Relaxed surfaces of NiHf3Al8 (C2/m)

Miller indices refer to the conventional cell with roughly a = 9.8 Å, b = 5.7 Å, c = 7.0 Å, beta = 90.2°. A slab's termination, or an adsorbate's site, needn't be the most stable one. Unless it was free, the lattice is the bulk crystal's, which may come from another functional.

A (001) slab (16 Al, 6 Hf and 2 Ni atoms), relaxed in r2SCAN:
24
Lattice="5.6815 0 0 2.827 4.9282 0 0 0 26.6302" pbc="T T F"
Al 2.909 1.685 7.308
Al 5.765 1.645 7.395
Al 4.296 4.182 7.395
Hf 7.174 4.155 7.685
Ni 0.07 0.04 9.821
Al 2.819 0.051 9.821
Al 1.446 2.42 9.821
Hf 4.304 2.493 9.818
Al 4.391 0.828 12.045
Al 2.903 3.397 12.045
Hf 1.538 0.891 12.224
Al 5.708 3.306 12.16
Hf 7.176 4.156 14.406
Al 3.005 1.741 14.471
Al 5.81 1.65 14.585
Al 4.323 4.219 14.585
Ni 0.135 0.078 16.809
Al 3.068 0.068 16.81
Al 1.586 2.627 16.81
Hf 4.409 2.554 16.812
Hf 1.539 0.892 18.946
Al 4.418 0.864 19.236
Al 2.948 3.402 19.236
Al 5.804 3.362 19.322

A (001) slab with H added as an adsorbate (48 Al, 1 H, 18 Hf and 6 Ni atoms), relaxed in r2SCAN with the first 36 atoms held:
73
Lattice="8.5085 4.9282 0 -0.0274 9.8564 0 0 0 26.6302" pbc="T T F"
Al 0.084 1.645 6.145
Al 2.909 1.685 6.058
Al 4.296 4.182 6.145
Al 0.055 6.613 6.058
Al 2.911 6.573 6.145
Al 5.736 6.613 6.058
Al 1.441 9.111 6.145
Al 7.123 9.111 6.145
Al 5.738 11.501 6.145
Hf 1.493 4.155 6.435
Hf 7.174 4.155 6.435
Hf 4.32 9.084 6.435
Ni 0.07 0.04 8.571
Al 1.446 2.42 8.571
Hf 4.304 2.493 8.568
Ni 2.897 4.969 8.571
Al 5.646 4.979 8.571
Al 4.273 7.348 8.571
Hf 1.45 7.421 8.568
Hf 7.131 7.421 8.568
Al 2.791 9.907 8.571
Ni 5.724 9.897 8.571
Al 8.473 9.907 8.571
Al 7.1 12.276 8.571
Al 2.903 3.397 10.795
Al 1.536 5.756 10.795
Al 7.218 5.756 10.795
Al 0.049 8.325 10.795
Al 5.73 8.325 10.795
Al 4.364 10.684 10.795
Al 0.027 3.306 10.91
Al 5.708 3.306 10.91
Al 2.854 8.235 10.91
Hf 1.538 0.891 10.974
Hf 4.365 5.819 10.974
Hf 7.192 10.747 10.974
Al 3.01 1.745 13.213
Hf 1.5 4.155 13.163
Hf 7.185 4.162 13.163
Al 0.159 6.673 13.21
Al 5.839 6.675 13.215
Hf 4.321 9.089 13.164
Al 0.127 1.658 13.326
Al 4.329 4.224 13.332
Al 2.956 6.582 13.327
Al 1.474 9.152 13.334
Al 7.153 9.158 13.335
Al 5.774 11.514 13.319
Al 4.427 7.545 15.535
Al 7.226 12.438 15.512
Al 1.584 2.599 15.556
Hf 4.405 2.569 15.551
Al 0.231 4.995 15.56
Ni 2.944 4.998 15.568
Al 5.914 4.997 15.563
Hf 1.559 7.488 15.556
Hf 7.243 7.493 15.551
Ni 0.096 9.925 15.608
Al 3.045 9.937 15.572
Ni 5.778 9.945 15.561
Hf 4.376 5.834 17.695
Hf 7.208 10.763 17.693
Hf 1.529 10.74 17.755
Al 0.022 8.338 17.861
Al 2.957 3.417 17.977
Al 1.573 5.817 17.965
Al 7.233 5.842 17.988
Al 3.023 8.286 17.993
Al 5.803 8.344 17.98
Al 4.418 10.757 17.982
Al 0.138 3.377 18.056
Al 5.796 3.378 18.064
H 1.492 9.074 18.851

A (001) slab with H added as an adsorbate (48 Al, 1 H, 18 Hf and 6 Ni atoms), relaxed in r2SCAN with the first 36 atoms held:
73
Lattice="8.5085 4.9282 0 -0.0274 9.8564 0 0 0 26.6302" pbc="T T F"
Al 0.084 1.645 6.145
Al 2.909 1.685 6.058
Al 4.296 4.182 6.145
Al 0.055 6.613 6.058
Al 2.911 6.573 6.145
Al 5.736 6.613 6.058
Al 1.441 9.111 6.145
Al 7.123 9.111 6.145
Al 5.738 11.501 6.145
Hf 1.493 4.155 6.435
Hf 7.174 4.155 6.435
Hf 4.32 9.084 6.435
Ni 0.07 0.04 8.571
Al 1.446 2.42 8.571
Hf 4.304 2.493 8.568
Ni 2.897 4.969 8.571
Al 5.646 4.979 8.571
Al 4.273 7.348 8.571
Hf 1.45 7.421 8.568
Hf 7.131 7.421 8.568
Al 2.791 9.907 8.571
Ni 5.724 9.897 8.571
Al 8.473 9.907 8.571
Al 7.1 12.276 8.571
Al 2.903 3.397 10.795
Al 1.536 5.756 10.795
Al 7.218 5.756 10.795
Al 0.049 8.325 10.795
Al 5.73 8.325 10.795
Al 4.364 10.684 10.795
Al 0.027 3.306 10.91
Al 5.708 3.306 10.91
Al 2.854 8.235 10.91
Hf 1.538 0.891 10.974
Hf 4.365 5.819 10.974
Hf 7.192 10.747 10.974
Hf 1.498 4.158 13.168
Hf 7.181 4.159 13.162
Al 0.148 6.674 13.222
Al 5.832 6.669 13.215
Hf 4.326 9.088 13.162
Al 2.981 11.592 13.222
Al 0.125 1.652 13.329
Al 4.331 4.206 13.314
Al 2.949 6.593 13.314
Al 1.471 9.141 13.339
Al 7.149 9.142 13.329
Al 5.779 11.512 13.339
Ni 2.988 5.021 15.364
Al 5.869 5.005 15.548
Al 4.407 7.529 15.548
Ni 0.124 0.075 15.553
Al 1.575 2.598 15.557
Al 0.183 5.002 15.557
Hf 1.545 7.479 15.577
Hf 7.233 7.48 15.556
Al 3.039 9.914 15.567
Ni 5.781 9.927 15.553
Hf 4.374 12.404 15.577
Al 7.23 12.488 15.567
H 2.745 4.881 16.943
Hf 4.31 5.787 17.704
Hf 1.512 10.747 17.71
Hf 7.192 10.749 17.71
Al 7.234 5.788 17.972
Al 0.073 8.336 18.013
Al 5.765 8.323 17.972
Al 4.385 10.7 18.013
Al 0.112 3.356 18.079
Al 2.938 8.284 18.067
Al 5.766 13.211 18.067
Al 2.969 3.297 18.209
Al 1.483 5.863 18.209

A (001) slab with N added as an adsorbate (48 Al, 18 Hf, 1 N and 6 Ni atoms), relaxed in r2SCAN with the first 36 atoms held:
73
Lattice="8.5085 4.9282 0 -0.0274 9.8564 0 0 0 26.6302" pbc="T T F"
Al 0.084 1.645 6.145
Al 2.909 1.685 6.058
Al 4.296 4.182 6.145
Al 0.055 6.613 6.058
Al 2.911 6.573 6.145
Al 5.736 6.613 6.058
Al 1.441 9.111 6.145
Al 7.123 9.111 6.145
Al 5.738 11.501 6.145
Hf 1.493 4.155 6.435
Hf 7.174 4.155 6.435
Hf 4.32 9.084 6.435
Ni 0.07 0.04 8.571
Al 1.446 2.42 8.571
Hf 4.304 2.493 8.568
Ni 2.897 4.969 8.571
Al 5.646 4.979 8.571
Al 4.273 7.348 8.571
Hf 1.45 7.421 8.568
Hf 7.131 7.421 8.568
Al 2.791 9.907 8.571
Ni 5.724 9.897 8.571
Al 8.473 9.907 8.571
Al 7.1 12.276 8.571
Al 2.903 3.397 10.795
Al 1.536 5.756 10.795
Al 7.218 5.756 10.795
Al 0.049 8.325 10.795
Al 5.73 8.325 10.795
Al 4.364 10.684 10.795
Al 0.027 3.306 10.91
Al 5.708 3.306 10.91
Al 2.854 8.235 10.91
Hf 1.538 0.891 10.974
Hf 4.365 5.819 10.974
Hf 7.192 10.747 10.974
Hf 1.5 4.163 13.157
Al 0.154 6.669 13.222
Al 5.837 6.677 13.223
Hf 4.331 9.09 13.154
Al 2.98 11.596 13.208
Hf 7.15 14.012 13.162
Al 0.126 1.657 13.32
Al 4.321 4.212 13.321
Al 2.963 6.586 13.34
Al 1.474 9.145 13.318
Al 5.784 11.508 13.344
Al 7.157 9.146 13.352
Al 1.588 2.58 15.504
Al 5.829 5.015 15.521
Ni 0.071 9.898 15.476
Al 3.005 9.931 15.534
Hf 4.382 2.555 15.572
Al 0.26 4.993 15.584
Ni 2.971 4.998 15.564
Hf 1.547 7.502 15.554
Hf 7.265 7.477 15.589
Al 4.423 7.588 15.562
Ni 5.776 9.907 15.579
Al 7.226 12.495 15.565
Hf 4.354 5.856 17.698
Hf 7.223 10.774 17.707
Hf 1.536 0.975 17.796
Al 7.197 5.708 17.835
Al 4.459 10.641 17.828
Al 1.562 5.909 18.007
Al 0.103 8.334 18.036
Al 5.804 8.322 18.012
Al 5.782 3.353 18.076
Al 2.997 3.531 18.079
Al 2.949 8.321 18.089
Al 0.074 3.493 18.193
N 1.577 2.641 18.861

A (001) slab with N added as an adsorbate (48 Al, 18 Hf, 1 N and 6 Ni atoms), relaxed in r2SCAN with the first 36 atoms held:
73
Lattice="8.5085 4.9282 0 -0.0274 9.8564 0 0 0 26.6302" pbc="T T F"
Al 0.084 1.645 6.145
Al 2.909 1.685 6.058
Al 4.296 4.182 6.145
Al 0.055 6.613 6.058
Al 2.911 6.573 6.145
Al 5.736 6.613 6.058
Al 1.441 9.111 6.145
Al 7.123 9.111 6.145
Al 5.738 11.501 6.145
Hf 1.493 4.155 6.435
Hf 7.174 4.155 6.435
Hf 4.32 9.084 6.435
Ni 0.07 0.04 8.571
Al 1.446 2.42 8.571
Hf 4.304 2.493 8.568
Ni 2.897 4.969 8.571
Al 5.646 4.979 8.571
Al 4.273 7.348 8.571
Hf 1.45 7.421 8.568
Hf 7.131 7.421 8.568
Al 2.791 9.907 8.571
Ni 5.724 9.897 8.571
Al 8.473 9.907 8.571
Al 7.1 12.276 8.571
Al 2.903 3.397 10.795
Al 1.536 5.756 10.795
Al 7.218 5.756 10.795
Al 0.049 8.325 10.795
Al 5.73 8.325 10.795
Al 4.364 10.684 10.795
Al 0.027 3.306 10.91
Al 5.708 3.306 10.91
Al 2.854 8.235 10.91
Hf 1.538 0.891 10.974
Hf 4.365 5.819 10.974
Hf 7.192 10.747 10.974
Al 3.008 1.748 13.216
Hf 1.495 4.165 13.156
Al 0.143 6.669 13.219
Al 5.836 6.667 13.21
Hf 4.329 9.089 13.161
Hf 7.154 14.011 13.165
Al 0.132 1.655 13.322
Al 4.323 4.219 13.341
Al 2.951 6.585 13.315
Al 1.473 9.152 13.332
Al 7.152 9.155 13.343
Al 5.781 11.513 13.342
Ni 0.123 0.076 15.544
Al 1.57 2.653 15.535
Ni 2.922 5.024 15.546
Hf 7.241 7.436 15.545
Hf 1.583 7.485 15.54
Al 4.427 7.535 15.517
Hf 4.393 2.554 15.588
Al 0.158 5.015 15.581
Al 5.898 4.965 15.555
Al 3.065 9.931 15.558
Ni 5.813 9.97 15.602
Al 7.242 12.438 15.578
Hf 1.535 0.928 17.666
Hf 4.344 5.824 17.666
Al 2.859 3.469 17.914
Al 5.777 8.28 17.854
Al 0.151 8.367 17.887
Hf 7.12 10.813 17.87
Al 1.547 5.847 18.022
Al 7.233 5.777 17.983
Al 0.089 3.359 18.091
Al 2.968 8.33 18.05
Al 4.275 10.753 18.118
Al 5.713 3.477 18.266
N 5.683 11.625 18.963

A (001) slab with N added as an adsorbate (48 Al, 18 Hf, 1 N and 6 Ni atoms), relaxed in r2SCAN with the first 36 atoms held:
73
Lattice="8.5085 4.9282 0 -0.0274 9.8564 0 0 0 26.6302" pbc="T T F"
Al 0.084 1.645 6.145
Al 2.909 1.685 6.058
Al 4.296 4.182 6.145
Al 0.055 6.613 6.058
Al 2.911 6.573 6.145
Al 5.736 6.613 6.058
Al 1.441 9.111 6.145
Al 7.123 9.111 6.145
Al 5.738 11.501 6.145
Hf 1.493 4.155 6.435
Hf 7.174 4.155 6.435
Hf 4.32 9.084 6.435
Ni 0.07 0.04 8.571
Al 1.446 2.42 8.571
Hf 4.304 2.493 8.568
Ni 2.897 4.969 8.571
Al 5.646 4.979 8.571
Al 4.273 7.348 8.571
Hf 1.45 7.421 8.568
Hf 7.131 7.421 8.568
Al 2.791 9.907 8.571
Ni 5.724 9.897 8.571
Al 8.473 9.907 8.571
Al 7.1 12.276 8.571
Al 2.903 3.397 10.795
Al 1.536 5.756 10.795
Al 7.218 5.756 10.795
Al 0.049 8.325 10.795
Al 5.73 8.325 10.795
Al 4.364 10.684 10.795
Al 0.027 3.306 10.91
Al 5.708 3.306 10.91
Al 2.854 8.235 10.91
Hf 1.538 0.891 10.974
Hf 4.365 5.819 10.974
Hf 7.192 10.747 10.974
Hf 1.506 4.154 13.149
Hf 7.179 4.167 13.149
Al 0.149 6.668 13.208
Al 5.825 6.668 13.23
Hf 4.323 9.085 13.177
Al 2.974 11.591 13.23
Al 2.952 6.572 13.329
Al 1.461 9.147 13.33
Al 7.165 9.14 13.303
Al 5.784 11.524 13.303
Al 0.115 1.662 13.361
Al 4.326 4.201 13.361
Ni 5.9 9.999 15.351
Ni 0.087 0.095 15.541
Al 0.18 5.017 15.518
Ni 2.953 4.957 15.54
Hf 1.539 7.473 15.546
Al 7.241 12.445 15.518
Al 1.579 2.625 15.565
Al 5.889 4.992 15.565
Al 4.378 7.533 15.567
Hf 7.184 7.538 15.61
Al 3.005 9.906 15.567
Hf 4.404 12.338 15.61
Hf 4.301 5.805 17.697
Hf 1.466 10.698 17.697
Hf 7.04 10.659 17.735
Al 0.2 3.322 17.948
Al 5.808 3.449 17.948
Al 2.928 3.359 18.025
Al 1.496 5.758 17.975
Al 7.198 5.796 18.025
Al 0.03 8.289 17.975
Al 2.799 8.203 18.105
Al 5.637 8.139 18.189
Al 4.156 10.695 18.189
N 5.647 9.852 18.869
